Relaxed structures from a DFT study of an ordered monolayer of the alkene C10H20 (Si-H* + R-CH=CH2 → Si-CH2CH2R*, R = octyl) on Si(100)-(2×1), with one H on each dimer atom; 3.38 molecules per nm², 2 per cell

They can include metastable forms, forms that only their symmetry keeps from distorting, and reference structures, such as a clean host or a free molecule. Many lattices were held, and may come from another functional. Learned potentials proposed many of the starting structures, and made any amorphous part.

A slab (20 C, 52 H and 28 Si atoms), relaxed in rev-vdW-DF2 with the first 16 atoms held:
100
Lattice="5.4358 -5.4358 0 5.4358 5.4358 0 0 0 42" pbc="T T F"
H 3.521 -1.914 1
H 4.632 -0.804 1
H 0.806 0.806 1.005
H 6.239 0.804 1
H 1.912 1.912 1.005
H 7.35 1.914 1
H 3.524 3.523 1.005
H 4.63 4.63 1.005
Si 2.718 -2.718 1.928
Si 0 0 1.928
Si 5.436 0 1.928
Si 2.718 2.718 1.928
Si 4.077 -4.077 3.287
Si 1.359 -1.359 3.287
Si 6.795 -1.359 3.287
Si 4.077 1.359 3.287
Si 5.413 -2.696 4.664
Si 2.743 -0.023 4.657
Si 8.131 0.022 4.665
Si 5.459 2.696 4.657
Si 1.362 1.353 5.954
Si 4.081 4.073 5.955
Si 4.075 -1.353 6.114
Si 6.792 1.366 6.112
Si 2.726 2.707 7.288
Si 5.444 5.425 7.29
Si 2.707 -2.703 7.526
Si 5.426 0.016 7.527
Si 4.159 -4.126 8.762
Si 6.878 -1.412 8.763
Si 3.999 1.43 8.819
Si 6.717 4.145 8.82
Si 5.968 -3.212 9.974
Si 8.686 -0.493 9.972
Si 2.2 0.505 10.061
Si 4.917 3.225 10.065
H 5.635 -2.848 11.389
H 2.836 -2.061 11.423
H 8.344 -0.135 11.388
H 5.554 0.662 11.425
H 4.276 -1.12 11.793
H 6.992 1.602 11.795
C 2.44 0.02 11.901
C 5.157 2.741 11.903
C 3.227 -1.277 12.105
C 5.944 1.445 12.109
H 1.419 -0.076 12.322
H 4.134 2.645 12.322
H 2.913 0.857 12.447
H 5.627 3.58 12.449
H 6.363 -1.131 12.943
H 9.083 1.584 12.938
H 5.058 -2.907 13.405
H 7.774 -0.19 13.409
C 3.199 -1.821 13.539
C 5.914 0.899 13.542
C 4.008 -3.113 13.682
C 6.723 -0.392 13.686
H 2.148 -1.997 13.841
H 4.863 0.721 13.842
H 3.59 -1.056 14.236
H 6.301 1.665 14.241
H 7.129 -3.041 14.411
H 9.849 -0.326 14.408
H 5.847 -4.817 14.809
H 8.562 -2.094 14.812
C 3.984 -3.746 15.071
C 7.527 -2.31 15.143
C 6.699 -1.024 15.076
C 10.247 0.405 15.139
H 5.657 -1.236 15.377
H 8.377 1.476 15.369
H 4.369 -3.023 15.816
H 7.089 -0.302 15.819
H 2.514 0.469 15.863
H 5.231 3.184 15.86
H 3.972 1.391 16.229
H 6.69 4.105 16.224
C 7.564 -2.948 16.532
C 10.283 -0.232 16.529
C 2.942 1.194 16.583
C 5.66 3.909 16.579
H 6.53 -3.153 16.87
H 9.249 -0.435 16.866
H 5.264 -4.944 17.255
H 7.979 -2.223 17.259
H 3.349 -1.477 17.264
H 6.067 1.237 17.265
H 4.828 -0.609 17.726
H 7.547 2.108 17.72
C 3.769 -0.764 17.991
C 2.993 0.554 17.971
C 6.489 1.953 17.989
C 5.713 3.27 17.968
H 1.961 0.382 18.326
H 4.681 3.101 18.325
H 3.446 1.263 18.688
H 6.169 3.981 18.682
H 3.739 -1.242 18.984
H 6.463 1.478 18.983

A slab (20 C, 52 H and 28 Si atoms), relaxed in rev-vdW-DF2 with the first 16 atoms held:
100
Lattice="8.1537 -2.7179 0 5.4358 5.4358 0 0 0 42" pbc="T T F"
H 4.632 -0.804 1
H 0.806 0.806 1.005
H 6.239 0.804 1
H 1.912 1.912 1.005
H 7.35 1.914 1
H 3.523 3.524 1.005
H 8.957 3.522 1
H 4.63 4.63 1.005
Si 0 0 1.928
Si 5.436 0 1.928
Si 2.718 2.718 1.928
Si 8.154 2.718 1.928
Si 6.795 -1.359 3.287
Si 4.077 1.359 3.287
Si 9.513 1.359 3.287
Si 6.795 4.077 3.287
Si 8.132 0.023 4.649
Si 10.85 2.741 4.648
Si 2.739 -0.022 4.656
Si 5.457 2.695 4.656
Si 9.505 -1.359 5.939
Si 12.223 1.359 5.939
Si 6.8 1.356 6.096
Si 9.518 4.074 6.095
Si 10.862 0.003 7.265
Si 13.58 2.72 7.265
Si 5.451 -0.012 7.5
Si 8.17 2.705 7.501
Si 4.026 1.434 8.733
Si 6.744 4.151 8.733
Si 6.868 -1.435 8.784
Si 9.586 1.282 8.785
Si 2.224 0.525 9.932
Si 4.942 3.243 9.932
Si 8.663 -0.52 10.018
Si 11.382 2.2 10.019
H 6.103 0.128 11.375
H 2.578 0.196 11.352
H 8.823 2.847 11.378
H 5.296 2.915 11.352
H 4.339 -1.162 11.768
H 7.053 1.556 11.761
C 8.178 -0.29 11.857
C 10.898 2.427 11.859
C 6.887 0.506 12.063
C 9.607 3.223 12.067
H 8.071 -1.314 12.266
H 10.791 1.402 12.266
H 9.017 0.168 12.412
H 11.738 2.884 12.414
H 4.313 0.935 12.899
H 7.033 3.651 12.901
H 2.547 -0.385 13.38
H 5.263 2.335 13.379
C 6.34 0.467 13.494
C 9.059 3.183 13.498
C 5.054 1.283 13.646
C 7.773 3.999 13.648
H 6.156 -0.585 13.786
H 8.874 2.131 13.789
H 7.108 0.845 14.196
H 9.826 3.56 14.202
H 2.407 1.689 14.385
H 5.125 4.409 14.383
H 0.645 0.402 14.78
H 3.361 3.117 14.781
C 4.423 1.249 15.036
C 7.14 3.967 15.037
C 3.143 2.084 15.112
C 5.861 4.804 15.111
H 4.203 0.204 15.324
H 6.919 2.923 15.326
H 5.149 1.623 15.783
H 7.866 4.341 15.784
H 8.637 -0.227 15.858
H 11.355 2.493 15.854
H 6.838 -1.476 16.188
H 9.558 1.239 16.192
C 2.514 2.122 16.504
C 5.23 4.844 16.503
C 9.371 0.212 16.562
C 12.087 2.934 16.558
H 2.319 1.089 16.848
H 5.034 3.81 16.847
H 0.521 -0.17 17.223
H 3.241 2.544 17.223
H 6.7 0.595 17.299
H 9.417 3.317 17.284
H 4.842 -0.621 17.693
H 7.565 2.093 17.695
C 8.753 0.279 17.959
C 7.429 1.042 17.994
C 11.465 3 17.954
C 10.141 3.762 17.986
H 8.6 -0.75 18.333
H 11.312 1.972 18.328
H 6.746 -1.966 18.652
H 9.471 0.748 18.656
H 6.979 1.035 18.999
H 9.685 3.75 18.988

A slab (20 C, 52 H and 28 Si atoms), relaxed in rev-vdW-DF2 with the first 16 atoms held:
100
Lattice="5.4358 -5.4358 0 5.4358 5.4358 0 0 0 42" pbc="T T F"
H 3.521 -1.914 1
H 4.632 -0.804 1
H 0.806 0.806 1.005
H 6.239 0.804 1
H 1.912 1.912 1.005
H 7.35 1.914 1
H 3.524 3.523 1.005
H 4.63 4.63 1.005
Si 2.718 -2.718 1.928
Si 0 0 1.928
Si 5.436 0 1.928
Si 2.718 2.718 1.928
Si 4.077 -4.077 3.287
Si 1.359 -1.359 3.287
Si 6.795 -1.359 3.287
Si 4.077 1.359 3.287
Si 5.412 -2.693 4.653
Si 2.74 -0.024 4.662
Si 8.13 0.021 4.662
Si 5.462 2.694 4.663
Si 6.789 -4.072 5.944
Si 4.078 4.077 5.954
Si 4.081 -1.363 6.108
Si 6.796 1.356 6.12
Si 5.426 -5.42 7.283
Si 2.717 2.711 7.278
Si 2.73 -2.72 7.527
Si 5.434 -0.01 7.528
Si 6.887 -1.43 8.785
Si 1.3 -1.265 8.755
Si 9.584 1.283 8.818
Si 3.984 1.412 8.783
Si 5.961 -3.22 10.023
Si 4.94 3.226 9.952
Si 8.672 -0.525 10.054
Si 2.229 0.467 10.075
H 5.54 -2.746 11.394
H 5.309 2.897 11.37
H 3.877 -0.49 11.626
H 6.405 0.788 11.578
C 2.824 -0.186 11.781
C 8.27 -0.277 11.905
H 2.266 -1.115 12.005
H 7.768 1.825 12.005
C 7.293 0.851 12.237
H 7.861 -1.248 12.252
H 9.224 -0.137 12.451
H 3.029 1.804 12.648
H 6.003 -4.4 12.701
C 2.703 0.792 12.959
H 5.258 2.276 13.318
C 1.284 0.87 13.526
C 6.826 0.84 13.698
H 3.396 0.49 13.767
H 6.199 -0.059 13.864
H 1.014 -0.108 13.968
H 6.719 2.97 14.022
H 4.537 -2.833 14.093
C 6.041 2.096 14.077
H 6.974 -2.517 14.175
H 7.702 0.731 14.366
C 6.549 -3.462 14.569
H 3.871 3.521 14.943
C 5.095 -3.217 14.972
H 4.615 -4.178 15.241
H 7.148 -3.709 15.467
H 3.068 -1.355 15.538
H 4.697 1.187 15.511
C 5.38 2.057 15.454
H 5.302 4.197 15.73
C 4.603 3.339 15.755
H 5.535 -1.321 15.926
C 4.949 -2.237 16.138
H 6.147 1.895 16.235
C 3.498 -1.856 16.43
H 2.902 -2.777 16.576
H 7.901 -0.539 16.592
H 5.403 -2.684 17.046
H 1.48 -0.03 17.016
H 3.123 2.515 17.103
C 3.871 3.331 17.097
C 8.613 -0.778 17.407
H 9.366 0.036 17.403
H 3.937 -0.035 17.523
C 3.327 -0.951 17.65
C 1.87 -0.563 17.905
H 4.586 3.093 17.909
H 6.702 3.952 17.995
H 6.437 0.801 18.269
H 3.733 -1.462 18.545
H 7.118 -1.578 18.747
C 7.872 -0.769 18.744
C 7.191 0.567 19.039
C 1.672 0.3 19.15
H 2.244 1.24 19.081
H 7.923 1.392 19.051
H 0.611 0.563 19.295
H 8.585 -1.013 19.554
H 6.679 0.558 20.013
H 2.011 -0.23 20.055
